Relaxed crystal structures

SrNb2O6 (P21/c), relaxed in r2SCAN:
{"group": "P2_1/c", "cell": {"a": 7.717, "b": 5.601, "c": 11.046, "beta": 90.32}, "sites": [["Sr", "4e", 0.2499, 0.5352, 0.0391], ["Nb", "4e", 0.0122, 0.0258, 0.144], ["Nb", "4e", 0.5236, 0.0336, 0.1427], ["O", "4e", 0.0336, 0.2187, 0.9743], ["O", "4e", 0.4668, 0.2195, 0.9743], ["O", "4e", 0.0483, 0.3627, 0.212], ["O", "4e", 0.4491, 0.3579, 0.2129], ["O", "4e", 0.2508, 0.9672, 0.1462], ["O", "4e", 0.2486, 0.8592, 0.8711]]}

CaNb2O6 (P21/c), relaxed in r2SCAN:
{"group": "P2_1/c", "cell": {"a": 7.524, "b": 5.348, "c": 11.124, "beta": 90.21}, "sites": [["Ca", "4e", 0.2503, 0.5393, 0.0422], ["Nb", "4e", 0.0042, 0.0264, 0.1427], ["Nb", "4e", 0.5202, 0.0334, 0.1418], ["O", "4e", 0.0416, 0.2295, 0.9742], ["O", "4e", 0.4594, 0.2302, 0.9737], ["O", "4e", 0.0606, 0.3737, 0.2113], ["O", "4e", 0.4373, 0.3699, 0.2116], ["O", "4e", 0.2511, 0.9485, 0.1447], ["O", "4e", 0.2484, 0.8331, 0.8789]]}

SrNb6O16 (Cm), relaxed in r2SCAN:
{"group": "Cm", "cell": {"a": 14.816, "b": 10.283, "c": 3.934, "beta": 89.67}, "sites": [["Sr", "2a", 0.4038, 0, 0.5131], ["Nb", "2a", 0.0001, 0, 0.0343], ["Nb", "2a", 0.2143, 0, 0.04], ["Nb", "4b", 0.0662, 0.3176, 0.032], ["Nb", "4b", 0.8189, 0.1852, 0.0515], ["O", "2a", 0.0036, 0, 0.4918], ["O", "2a", 0.2264, 0, 0.5054], ["O", "4b", 0.0469, 0.3294, 0.499], ["O", "4b", 0.8206, 0.1897, 0.5086], ["O", "4b", 0.1148, 0.1238, 0.0026], ["O", "4b", 0.9588, 0.1947, 0.0002], ["O", "2a", 0.8614, 0, -0.0003], ["O", "4b", 0.3179, 0.1271, 0.0001], ["O", "4b", 0.1903, 0.3517, 0.0062], ["O", "2a", 0.5153, 0, 0]]}

YNb3O6 (Cmc21), relaxed in r2SCAN:
{"group": "Cmc2_1", "cell": {"a": 8.718, "b": 5.051, "c": 11.681}, "sites": [["Y", "4a", 0, 0.1687, 0], ["Nb", "4a", 0, 0.1707, 0.2589], ["Nb", "8b", 0.1677, 0.3326, 0.7505], ["O", "4a", 0, 0.4874, 0.8649], ["O", "4a", 0, 0.49, 0.1414], ["O", "8b", 0.16, 0.0079, 0.1418], ["O", "8b", 0.1655, 0.0056, 0.8659]]}

CaNb2O4 (Cmm2), relaxed in r2SCAN:
{"group": "Cmm2", "cell": {"a": 5.844, "b": 11.908, "c": 5.057}, "sites": [["Ca", "2a", 0, 0, 0.191], ["Ca", "2b", 0, 0.5, 0.8083], ["Nb", "4e", 0, 0.2542, 0.1636], ["Nb", "4c", 0.25, 0.25, 0.6603], ["O", "8f", 0.2461, 0.1379, 0.9959], ["O", "4e", 0, 0.1439, 0.4903], ["O", "4e", 0, 0.3601, 0.4991]]}

CaNb2O4 (Cmm2), relaxed in PBEsol:
{"group": "Cmm2", "cell": {"a": 5.816, "b": 11.821, "c": 5.034}, "sites": [["Ca", "2a", 0, 0, 0.191], ["Ca", "2b", 0, 0.5, 0.8091], ["Nb", "4e", 0, 0.2541, 0.164], ["Nb", "4c", 0.25, 0.25, 0.6609], ["O", "8f", 0.2457, 0.1378, 0.9965], ["O", "4e", 0, 0.1437, 0.4908], ["O", "4e", 0, 0.3603, 0.4995]]}

MnNb2O6 (P21/c), relaxed in r2SCAN:
{"group": "P2_1/c", "cell": {"a": 7.488, "b": 5.053, "c": 11.146, "beta": 91.21}, "sites": [["Mn", "4e", 0.2558, 0.5284, 0.0371], ["Nb", "4e", 0.0171, 0.0159, 0.1407], ["Nb", "4e", 0.533, 0.0397, 0.1403], ["O", "4e", 0.0603, 0.2365, 0.9805], ["O", "4e", 0.4452, 0.2382, 0.9773], ["O", "4e", 0.067, 0.3691, 0.2148], ["O", "4e", 0.4266, 0.3718, 0.2102], ["O", "4e", 0.2552, 0.9014, 0.1407], ["O", "4e", 0.2455, 0.8077, 0.8868]]}

CaNb2O4 (Pnma), relaxed in r2SCAN:
{"group": "Pnma", "cell": {"a": 9.823, "b": 2.948, "c": 11.044}, "sites": [["Ca", "4c", 0.7584, 0.25, 0.6795], ["Nb", "4c", 0.4308, 0.25, 0.0824], ["Nb", "4c", 0.451, 0.25, 0.5943], ["O", "4c", 0.201, 0.25, 0.1484], ["O", "4c", 0.1419, 0.25, 0.455], ["O", "4c", 0.5246, 0.25, 0.785], ["O", "4c", 0.3952, 0.25, 0.4029]]}
